Relaxed structures: Pmmn Ag3Sn(100) on P63mc AlN(0001)B

2 cells of Ag3Sn(100) on 8 of AlN(0001)B, with [010] along [11-20]; the film is strained by +4.0% and +3.0% in the plane and −3.2% along its normal. The learned potential PET-MAD placed the film on the substrate, for up to three pairs of terminations. DFT then relaxed up to 6 Å on each side of the interface, with the rest of the substrate held and the rest of the film rigid, and the same atoms of each slab alone.

The interface (30 Ag, 72 Al, 72 N and 10 Sn atoms), relaxed in r2SCAN+rVV10:
184
Lattice="6.2031 0 0 0 10.7442 0 0 0 48" pbc="T T F"
N 3.1 5.369 7.446
N 6.202 10.741 7.446
Al 1.361 0.788 8.53
Al 4.839 0.787 8.529
Al 3.099 3.798 8.53
Al 1.738 6.159 8.529
Al 4.463 6.16 8.53
Al 6.201 9.17 8.53
N 3.099 1.789 8.894
N 6.201 7.161 8.894
Al 6.2 3.582 9.156
Al 3.099 8.954 9.156
N 6.2 1.818 9.363
N 1.525 4.463 9.364
N 4.672 4.463 9.365
N 3.099 7.19 9.363
N 1.571 9.835 9.365
N 4.627 9.835 9.364
Al 3.1 1.791 11.005
Al 6.201 7.163 11.005
Al 6.202 1.767 11.229
Al 1.572 4.49 11.231
Al 4.63 4.489 11.231
Al 3.1 7.139 11.229
Al 1.529 9.861 11.231
Al 4.673 9.862 11.231
N 1.576 0.911 11.755
N 4.624 0.911 11.755
N 3.1 3.551 11.755
N 6.202 3.581 11.772
N 1.522 6.283 11.755
N 4.677 6.283 11.755
N 6.202 8.923 11.755
N 3.101 8.953 11.772
Al 1.551 0.895 13.658
Al 4.652 0.895 13.658
Al 0 3.581 13.658
Al 3.102 3.581 13.658
Al 1.551 6.267 13.658
Al 4.652 6.267 13.658
Al 0 8.954 13.658
Al 3.102 8.954 13.658
N 0 1.791 14.246
N 3.102 1.791 14.246
N 1.551 4.477 14.246
N 4.652 4.477 14.246
N 0 7.163 14.246
N 3.102 7.163 14.246
N 1.551 9.849 14.246
N 4.652 9.849 14.246
Al 0 1.791 16.144
Al 3.102 1.791 16.144
Al 1.551 4.477 16.144
Al 4.652 4.477 16.144
Al 0 7.163 16.144
Al 3.102 7.163 16.144
Al 1.551 9.849 16.144
Al 4.652 9.849 16.144
N 1.551 0.895 16.732
N 4.652 0.895 16.732
N 0 3.581 16.732
N 3.102 3.581 16.732
N 1.551 6.267 16.732
N 4.652 6.267 16.732
N 0 8.954 16.732
N 3.102 8.954 16.732
Al 1.551 0.895 18.63
Al 4.652 0.895 18.63
Al 0 3.581 18.63
Al 3.102 3.581 18.63
Al 1.551 6.267 18.63
Al 4.652 6.267 18.63
Al 0 8.954 18.63
Al 3.102 8.954 18.63
N 0 1.791 19.218
N 3.102 1.791 19.218
N 1.551 4.477 19.218
N 4.652 4.477 19.218
N 0 7.163 19.218
N 3.102 7.163 19.218
N 1.551 9.849 19.218
N 4.652 9.849 19.218
Al 0 1.791 21.115
Al 3.102 1.791 21.115
Al 1.551 4.477 21.115
Al 4.652 4.477 21.115
Al 0 7.163 21.115
Al 3.102 7.163 21.115
Al 1.551 9.849 21.115
Al 4.652 9.849 21.115
N 1.551 0.895 21.704
N 4.652 0.895 21.704
N 0 3.581 21.704
N 3.102 3.581 21.704
N 1.551 6.267 21.704
N 4.652 6.267 21.704
N 0 8.954 21.704
N 3.102 8.954 21.704
Al 1.551 0.895 23.601
Al 4.652 0.895 23.601
Al 0 3.581 23.601
Al 3.102 3.581 23.601
Al 1.551 6.267 23.601
Al 4.652 6.267 23.601
Al 0 8.954 23.601
Al 3.102 8.954 23.601
N 3.104 1.792 24.197
N 6.2 1.793 24.191
N 1.55 4.477 24.187
N 4.653 4.474 24.196
N 0.003 7.165 24.191
N 3.099 7.164 24.197
N 1.55 9.846 24.196
N 4.653 9.849 24.186
Al 0.006 1.787 26.083
Al 3.095 1.791 26.098
Al 1.552 4.476 26.074
Al 4.654 4.483 26.097
Al 3.108 7.163 26.098
Al 6.198 7.159 26.084
Al 4.652 9.848 26.074
Al 1.55 9.855 26.097
N 1.545 0.898 26.648
N 4.658 6.27 26.648
N 4.658 0.882 26.683
N 0.015 3.582 26.682
N 3.089 3.592 26.679
N 1.546 6.255 26.683
N 3.114 8.964 26.679
N 6.189 8.954 26.682
Al 1.565 0.888 28.549
Al 4.639 6.26 28.549
Al 4.638 0.926 28.58
Al 3.145 3.559 28.583
Al 6.173 3.582 28.578
Al 1.566 6.298 28.58
Al 3.059 8.931 28.583
Al 0.031 8.954 28.578
N 0.01 1.787 29.099
N 3.089 1.786 29.055
N 4.653 4.491 29.056
N 3.115 7.159 29.055
N 6.194 7.159 29.099
N 1.551 9.863 29.056
Ag 1.52 4.503 30.772
Ag 4.684 9.874 30.772
Sn 0.005 1.824 31.298
Ag 3.073 1.782 31.291
Ag 4.632 4.463 31.299
Ag 3.134 7.156 31.291
Sn 6.201 7.197 31.298
Ag 1.57 9.837 31.299
Ag 4.59 0.747 33.428
Ag 1.619 6.123 33.43
Ag 1.545 0.847 33.525
Sn 3.098 3.538 33.488
Ag 0.055 3.705 33.483
Ag 4.663 6.217 33.523
Sn 3.107 8.91 33.488
Ag 6.155 9.074 33.485
Sn 0.002 1.746 35.779
Ag 3.11 1.714 35.779
Ag 1.552 4.467 35.78
Ag 4.651 4.461 35.78
Sn 0.002 7.118 35.779
Ag 3.11 7.086 35.779
Ag 1.552 9.839 35.78
Ag 4.651 9.833 35.78
Ag 1.494 0.869 38.086
Ag 4.715 0.866 38.088
Ag 0.003 3.518 38.076
Sn 3.102 3.569 38.099
Ag 1.494 6.241 38.086
Ag 4.715 6.238 38.088
Ag 0.003 8.89 38.076
Sn 3.102 8.941 38.099
Ag 3.103 1.676 40.328
Ag 1.503 4.457 40.333
Ag 4.704 4.458 40.333
Ag 3.103 7.048 40.328
Ag 1.503 9.829 40.333
Ag 4.704 9.831 40.333
Sn 0.002 1.711 40.599
Sn 0.002 7.083 40.599

The strained slab of Pmmn Ag3Sn(100) alone (30 Ag and 10 Sn atoms), relaxed in r2SCAN+rVV10:
40
Lattice="6.2031 0 0 0 10.7442 0 0 0 23.04" pbc="T T F"
Sn 0.003 1.753 6.773
Sn 0.005 7.128 6.772
Ag 1.488 4.494 6.942
Ag 4.722 4.486 6.941
Ag 1.486 9.858 6.94
Ag 4.718 9.859 6.941
Ag 3.102 1.636 6.959
Ag 3.111 7.014 6.959
Ag 1.505 0.869 9.223
Ag 4.706 0.869 9.222
Ag 0.005 3.533 9.227
Sn 3.105 3.584 9.159
Ag 1.509 6.247 9.223
Ag 4.71 6.238 9.222
Ag 0 8.906 9.227
Sn 3.102 8.957 9.161
Sn 0.004 1.748 11.517
Ag 3.112 1.716 11.518
Ag 1.554 4.469 11.518
Ag 4.653 4.463 11.518
Sn 0.004 7.12 11.517
Ag 3.112 7.088 11.518
Ag 1.554 9.841 11.518
Ag 4.653 9.835 11.518
Ag 1.496 0.871 13.825
Ag 4.717 0.869 13.826
Ag 0.005 3.521 13.815
Sn 3.104 3.571 13.838
Ag 1.496 6.243 13.825
Ag 4.717 6.241 13.826
Ag 0.005 8.893 13.815
Sn 3.104 8.943 13.838
Ag 3.105 1.678 16.066
Ag 1.505 4.459 16.071
Ag 4.706 4.461 16.071
Ag 3.105 7.05 16.066
Ag 1.505 9.831 16.071
Ag 4.706 9.833 16.071
Sn 0.004 1.714 16.338
Sn 0.004 7.086 16.338

The interface (30 Ag, 72 Al, 72 N and 10 Sn atoms), relaxed in r2SCAN+rVV10:
184
Lattice="6.2031 0 0 0 10.7442 0 0 0 46.08" pbc="T T F"
Al 1.517 0.88 6.883
Al 4.677 0.877 6.881
Al 3.097 3.615 6.881
Al 1.576 6.249 6.881
Al 4.619 6.252 6.883
Al 6.199 8.987 6.881
N 6.198 1.747 7.135
N 3.099 1.79 7.103
N 1.583 4.497 7.136
N 4.606 4.501 7.137
N 3.096 7.119 7.135
N 6.2 7.162 7.103
N 1.505 9.873 7.137
N 4.684 9.869 7.136
Al 6.202 1.835 8.992
Al 1.512 4.454 8.991
Al 4.692 4.454 8.992
Al 3.101 7.207 8.992
Al 1.59 9.826 8.992
Al 4.613 9.826 8.991
Al 3.101 1.791 9.114
Al 0 7.164 9.114
N 1.55 0.896 9.604
N 4.652 0.895 9.605
N 3.101 3.581 9.605
N 1.55 6.267 9.605
N 4.652 6.268 9.604
N 6.202 8.953 9.605
N 0.001 3.58 9.652
N 3.102 8.952 9.652
Al 1.551 0.895 11.515
Al 4.652 0.895 11.515
Al 0 3.581 11.515
Al 3.102 3.581 11.515
Al 1.551 6.267 11.515
Al 4.652 6.267 11.515
Al 0 8.954 11.515
Al 3.102 8.954 11.515
N 0 1.791 12.104
N 3.102 1.791 12.104
N 1.551 4.477 12.104
N 4.652 4.477 12.104
N 0 7.163 12.104
N 3.102 7.163 12.104
N 1.551 9.849 12.104
N 4.652 9.849 12.104
Al 0 1.791 14.001
Al 3.102 1.791 14.001
Al 1.551 4.477 14.001
Al 4.652 4.477 14.001
Al 0 7.163 14.001
Al 3.102 7.163 14.001
Al 1.551 9.849 14.001
Al 4.652 9.849 14.001
N 1.551 0.895 14.59
N 4.652 0.895 14.59
N 0 3.581 14.59
N 3.102 3.581 14.59
N 1.551 6.267 14.59
N 4.652 6.267 14.59
N 0 8.954 14.59
N 3.102 8.954 14.59
Al 1.551 0.895 16.487
Al 4.652 0.895 16.487
Al 0 3.581 16.487
Al 3.102 3.581 16.487
Al 1.551 6.267 16.487
Al 4.652 6.267 16.487
Al 0 8.954 16.487
Al 3.102 8.954 16.487
N 0 1.791 17.076
N 3.102 1.791 17.076
N 1.551 4.477 17.076
N 4.652 4.477 17.076
N 0 7.163 17.076
N 3.102 7.163 17.076
N 1.551 9.849 17.076
N 4.652 9.849 17.076
Al 0 1.791 18.973
Al 3.102 1.791 18.973
Al 1.551 4.477 18.973
Al 4.652 4.477 18.973
Al 0 7.163 18.973
Al 3.102 7.163 18.973
Al 1.551 9.849 18.973
Al 4.652 9.849 18.973
N 1.551 0.895 19.562
N 4.652 0.895 19.562
N 0 3.581 19.562
N 3.102 3.581 19.562
N 1.551 6.267 19.562
N 4.652 6.267 19.562
N 0 8.954 19.562
N 3.102 8.954 19.562
Al 1.551 0.895 21.459
Al 4.652 0.895 21.459
Al 0 3.581 21.459
Al 3.102 3.581 21.459
Al 1.551 6.267 21.459
Al 4.652 6.267 21.459
Al 0 8.954 21.459
Al 3.102 8.954 21.459
N 0 1.791 22.047
N 3.102 1.791 22.047
N 1.551 4.477 22.047
N 4.652 4.477 22.047
N 0 7.163 22.047
N 3.102 7.163 22.047
N 1.551 9.849 22.047
N 4.652 9.849 22.047
Al 1.551 4.462 23.921
Al 4.653 4.511 23.931
Al 1.551 9.834 23.921
Al 4.653 9.883 23.931
Al 3.109 1.78 23.956
Al 6.196 1.78 23.956
Al 3.109 7.152 23.956
Al 6.196 7.152 23.956
N 1.551 0.864 24.529
N 3.119 3.587 24.492
N 6.186 3.587 24.492
N 1.551 6.236 24.529
N 3.119 8.959 24.492
N 6.186 8.959 24.492
N 4.653 0.913 24.621
N 4.653 6.285 24.621
Al 1.551 0.756 26.414
Al 3.167 3.615 26.354
Al 6.138 3.615 26.354
Al 1.551 6.128 26.414
Al 3.167 8.988 26.355
Al 6.138 8.988 26.354
Al 4.653 0.969 26.6
Al 4.653 6.341 26.601
N 0.111 1.846 27.04
N 2.991 1.846 27.04
N 1.551 4.33 26.992
N 4.653 4.511 27.046
N 0.111 7.218 27.04
N 2.991 7.218 27.04
N 1.551 9.702 26.992
N 4.653 9.883 27.045
Al 1.551 2.695 28.097
Al 1.551 8.067 28.097
Sn 4.653 4.46 29.395
Sn 4.653 9.832 29.395
Ag 3.2 1.821 29.987
Ag 6.105 1.827 29.989
Ag 1.553 4.439 30.037
Ag 3.2 7.192 29.987
Ag 6.105 7.197 29.988
Ag 1.552 9.811 30.037
Sn 1.55 0.909 32.228
Sn 1.55 6.281 32.228
Ag 4.653 0.91 32.265
Ag 3.148 3.573 32.28
Ag 6.162 3.577 32.283
Ag 4.653 6.283 32.265
Ag 3.148 8.945 32.28
Ag 6.162 8.949 32.282
Ag 3.099 1.8 34.563
Ag 6.202 1.807 34.563
Ag 1.558 4.426 34.562
Sn 4.653 4.458 34.562
Ag 3.099 7.172 34.563
Ag 6.202 7.179 34.563
Ag 1.558 9.798 34.562
Sn 4.653 9.83 34.562
Sn 1.55 0.908 36.882
Ag 4.654 0.858 36.859
Ag 3.163 3.578 36.871
Ag 6.145 3.58 36.869
Ag 4.654 6.23 36.859
Sn 1.55 6.28 36.882
Ag 3.163 8.95 36.871
Ag 6.145 8.953 36.869
Ag 3.152 1.798 39.116
Ag 6.154 1.796 39.116
Ag 1.55 4.387 39.11
Ag 3.152 7.17 39.116
Ag 6.154 7.168 39.116
Ag 1.55 9.759 39.11
Sn 4.653 4.423 39.382
Sn 4.653 9.795 39.382
